Relaxed structures from a DFT study of these cases:
- I in place of one Al atom in the top plane of the Al/Ni-terminated NiAl(110) surface
- I in place of one Al atom 2.1 Å below the Al/Ni-terminated NiAl(110) surface
- I in place of one Al atom 4.2 Å below the Al/Ni-terminated NiAl(110) surface

They can include metastable forms, forms that only their symmetry keeps from distorting, and reference structures, such as a clean host or a free molecule. Many lattices were held, and may come from another functional. Learned potentials proposed many of the starting structures, and made any amorphous part.

A slab (35 Al, 1 I and 36 Ni atoms), relaxed in rev-vdW-DF2 with the first 24 atoms held:
72
Lattice="8.6358 0 0 -2.8786 8.1419 0 0 0 23.7" pbc="T T F"
Ni 0 0 5.5
Al 6.237 0.678 5.5
Ni 3.838 1.357 5.5
Al 1.439 2.035 5.5
Ni -0.96 2.714 5.5
Al 5.277 3.392 5.5
Ni 2.879 4.071 5.5
Al 0.48 4.75 5.5
Ni -1.919 5.428 5.5
Al 4.318 6.106 5.5
Ni 1.919 6.785 5.5
Al -0.48 7.463 5.5
Al 4.318 0 7.535
Ni 1.919 0.678 7.535
Al -0.48 1.357 7.535
Ni 5.757 2.035 7.535
Al 3.358 2.714 7.535
Ni 0.959 3.392 7.535
Al -1.439 4.071 7.535
Ni 4.798 4.75 7.535
Al 2.399 5.428 7.535
Ni 0 6.106 7.535
Al -2.399 6.785 7.535
Ni 3.838 7.463 7.535
Ni 0.003 0 9.575
Al 6.241 0.679 9.568
Ni 3.842 1.357 9.553
Al 1.436 2.033 9.569
Ni 7.675 2.713 9.576
Al 5.278 3.392 9.564
Ni 2.871 4.071 9.552
Al 0.474 4.75 9.566
Ni 6.712 5.43 9.569
Al 4.317 6.109 9.564
Ni 1.92 6.786 9.56
Al -0.481 7.463 9.565
Ni 1.929 0.671 11.6
Al 8.154 1.352 11.615
Ni 5.748 2.034 11.602
Al 3.348 2.721 11.582
Ni 0.946 3.391 11.602
Al 7.191 4.077 11.606
Ni 4.784 4.746 11.581
Al 2.394 5.425 11.596
Ni -0.002 6.109 11.596
Al 6.235 6.783 11.613
Ni 3.843 7.463 11.606
Al 1.442 8.136 11.585
Ni 3.836 1.362 13.562
Al 1.422 2.03 13.63
Ni 7.662 2.735 13.626
Al 5.269 3.413 13.637
Ni 2.877 4.051 13.597
Al 0.511 4.76 13.646
Ni -1.904 5.435 13.634
Al 4.29 6.084 13.635
Ni 1.916 6.806 13.587
Al 6.24 0.681 13.652
Al -0.476 7.46 13.66
Ni 5.74 8.114 13.659
Ni 1.908 0.717 15.577
Ni 5.747 2.062 15.565
Ni 0.945 3.362 15.565
Ni 4.792 4.773 15.585
Ni 0.074 6.089 15.611
Ni 3.843 7.432 15.596
Al 4.296 0.077 15.675
Al 3.357 2.725 15.704
Al 8.14 1.358 15.758
Al 7.166 4.079 15.754
Al -2.327 6.788 15.756
I 2.37 5.81 17.108

A slab (35 Al, 1 I and 36 Ni atoms), relaxed in rev-vdW-DF2 with the first 24 atoms held:
72
Lattice="8.6358 0 0 -2.8786 8.1419 0 0 0 23.7" pbc="T T F"
Ni 0 0 5.5
Al 6.237 0.678 5.5
Ni 3.838 1.357 5.5
Al 1.439 2.035 5.5
Ni -0.96 2.714 5.5
Al 5.277 3.392 5.5
Ni 2.879 4.071 5.5
Al 0.48 4.75 5.5
Ni -1.919 5.428 5.5
Al 4.318 6.106 5.5
Ni 1.919 6.785 5.5
Al -0.48 7.463 5.5
Al 4.318 0 7.535
Ni 1.919 0.678 7.535
Al -0.48 1.357 7.535
Ni 5.757 2.035 7.535
Al 3.358 2.714 7.535
Ni 0.959 3.392 7.535
Al -1.439 4.071 7.535
Ni 4.798 4.75 7.535
Al 2.399 5.428 7.535
Ni 0 6.106 7.535
Al -2.399 6.785 7.535
Ni 3.838 7.463 7.535
Ni 0.008 -0.001 9.558
Al 6.239 0.675 9.571
Ni 3.845 1.356 9.567
Al 1.438 2.038 9.565
Ni 7.671 2.715 9.569
Al 5.273 3.393 9.569
Ni 2.873 4.072 9.564
Al 0.478 4.753 9.565
Ni 6.713 5.426 9.562
Al 4.316 6.107 9.568
Ni 1.924 6.786 9.559
Al -0.476 7.457 9.569
Ni 1.916 0.673 11.582
Al 8.153 1.343 11.59
Ni 5.744 2.027 11.608
Al 3.349 2.727 11.601
Ni 0.947 3.403 11.597
Al 7.184 4.075 11.598
Ni 4.782 4.761 11.607
Al 2.39 5.427 11.608
Ni -0.012 6.088 11.616
Al 6.227 6.784 11.601
Ni 3.834 7.446 11.617
Al 1.441 8.121 11.602
Al 6.234 0.671 13.634
Ni 3.838 1.361 13.585
Al 1.441 2.026 13.594
Ni -0.957 2.707 13.575
Al 5.277 3.4 13.63
Ni 2.871 4.079 13.642
Ni 6.7 5.435 13.627
Al -0.477 7.477 13.601
Ni 5.746 8.129 13.644
Al 0.502 4.751 13.667
Al 4.289 6.093 13.689
Ni 1.916 6.765 13.655
Ni 1.003 3.309 15.528
Ni -0.014 6.186 15.529
Ni 1.956 0.704 15.552
Ni 5.783 2.046 15.551
Ni 4.924 4.708 15.605
Ni 3.894 7.565 15.608
Al 4.346 0.008 15.718
Al -0.442 1.395 15.74
Al 3.393 2.736 15.716
Al -1.362 4.066 15.712
Al -2.314 6.821 15.742
I 4.216 6.062 17.685

A slab (35 Al, 1 I and 36 Ni atoms), relaxed in rev-vdW-DF2 with the first 24 atoms held:
72
Lattice="8.6358 0 0 -2.8786 8.1419 0 0 0 23.7" pbc="T T F"
Ni 0 0 5.5
Al 6.237 0.678 5.5
Ni 3.838 1.357 5.5
Al 1.439 2.035 5.5
Ni -0.96 2.714 5.5
Al 5.277 3.392 5.5
Ni 2.879 4.071 5.5
Al 0.48 4.75 5.5
Ni -1.919 5.428 5.5
Al 4.318 6.106 5.5
Ni 1.919 6.785 5.5
Al -0.48 7.463 5.5
Al 4.318 0 7.535
Ni 1.919 0.678 7.535
Al -0.48 1.357 7.535
Ni 5.757 2.035 7.535
Al 3.358 2.714 7.535
Ni 0.959 3.392 7.535
Al -1.439 4.071 7.535
Ni 4.798 4.75 7.535
Al 2.399 5.428 7.535
Ni 0 6.106 7.535
Al -2.399 6.785 7.535
Ni 3.838 7.463 7.535
Ni 0.003 0 9.569
Al 6.239 0.673 9.552
Ni 3.835 1.347 9.563
Al 1.437 2.035 9.573
Ni -0.953 2.708 9.555
Al 5.278 3.393 9.57
Ni 2.872 4.077 9.555
Al 0.482 4.75 9.573
Ni -1.916 5.438 9.563
Al 4.316 6.112 9.552
Ni 1.916 6.785 9.569
Al -0.48 7.463 9.577
Ni 5.773 1.986 11.54
Ni 4.782 4.799 11.54
Ni 1.913 0.677 11.619
Al -0.473 1.355 11.613
Al 3.33 2.705 11.579
Ni 0.96 3.393 11.625
Al -1.411 4.08 11.579
Al 2.393 5.431 11.613
Ni 0.007 6.108 11.619
Al -2.398 6.789 11.616
Ni 3.838 7.464 11.581
Al 1.439 8.138 11.616
Ni 0.026 0.014 13.654
Al 6.268 0.598 13.668
Ni 3.83 1.252 13.673
Al 1.488 2.042 13.683
Ni -0.864 2.636 13.662
Ni 2.783 4.149 13.661
Al 0.432 4.743 13.683
Ni -1.911 5.533 13.674
Al 4.288 6.188 13.668
Ni 1.893 6.771 13.654
Al -0.48 7.464 13.674
I 5.277 3.393 13.857
Ni 1.935 0.681 15.628
Ni 0.96 3.393 15.632
Ni -0.015 6.105 15.628
Ni 3.838 7.464 15.66
Al -0.43 1.345 15.849
Ni 5.822 1.853 15.752
Ni 4.734 4.933 15.752
Al 2.35 5.44 15.849
Al -2.375 6.829 15.857
Al 1.416 8.099 15.857
Al 3.285 2.696 16.033
Al -1.365 4.09 16.033

A slab (35 Al, 1 I and 36 Ni atoms), relaxed in rev-vdW-DF2 with the first 24 atoms held:
72
Lattice="8.6358 0 0 -2.8786 8.1419 0 0 0 23.7" pbc="T T F"
Ni 0 0 5.5
Al 6.237 0.678 5.5
Ni 3.838 1.357 5.5
Al 1.439 2.035 5.5
Ni -0.96 2.714 5.5
Al 5.277 3.392 5.5
Ni 2.879 4.071 5.5
Al 0.48 4.75 5.5
Ni -1.919 5.428 5.5
Al 4.318 6.106 5.5
Ni 1.919 6.785 5.5
Al -0.48 7.463 5.5
Al 4.318 0 7.535
Ni 1.919 0.678 7.535
Al -0.48 1.357 7.535
Ni 5.757 2.035 7.535
Al 3.358 2.714 7.535
Ni 0.959 3.392 7.535
Al -1.439 4.071 7.535
Ni 4.798 4.75 7.535
Al 2.399 5.428 7.535
Ni 0 6.106 7.535
Al -2.399 6.785 7.535
Ni 3.838 7.463 7.535
Ni 3.859 1.303 9.491
Al 1.391 2.016 9.54
Al 5.326 3.412 9.54
Ni 2.858 4.125 9.491
Al 6.248 0.671 9.59
Ni -0.959 2.714 9.597
Al 0.469 4.757 9.59
Ni -1.916 5.441 9.582
Al 4.317 6.114 9.591
Ni 1.919 6.785 9.569
Al -0.478 7.456 9.591
Ni 5.755 8.129 9.582
Al -2.398 6.785 11.65
Ni 1.883 0.56 11.67
Al -0.437 1.348 11.656
Ni 5.884 1.973 11.659
I 3.359 2.714 11.702
Ni 0.833 3.455 11.659
Al 7.154 4.08 11.655
Ni 4.835 4.868 11.67
Al 2.367 5.502 11.657
Ni -0.02 6.099 11.659
Ni 3.859 7.471 11.659
Al 1.472 8.068 11.657
Al 6.26 0.67 13.73
Ni -0.959 2.714 13.694
Al 0.458 4.757 13.731
Ni 6.709 5.44 13.708
Al 4.319 6.122 13.738
Ni 1.919 6.785 13.722
Al -0.479 7.447 13.738
Ni -2.87 8.129 13.708
Ni 3.871 1.266 13.826
Al 1.387 2.016 13.812
Al 5.331 3.411 13.812
Ni 2.847 4.161 13.826
Ni 1.929 0.653 15.695
Ni 5.774 2.007 15.689
Ni 0.943 3.421 15.689
Ni 4.787 4.774 15.694
Ni -0.009 6.098 15.673
Ni 3.847 7.471 15.672
Al -0.474 1.354 15.889
Al 3.358 2.713 15.872
Al 7.191 4.073 15.889
Al 2.387 5.453 15.912
Al -2.399 6.785 15.885
Al 1.451 8.117 15.912
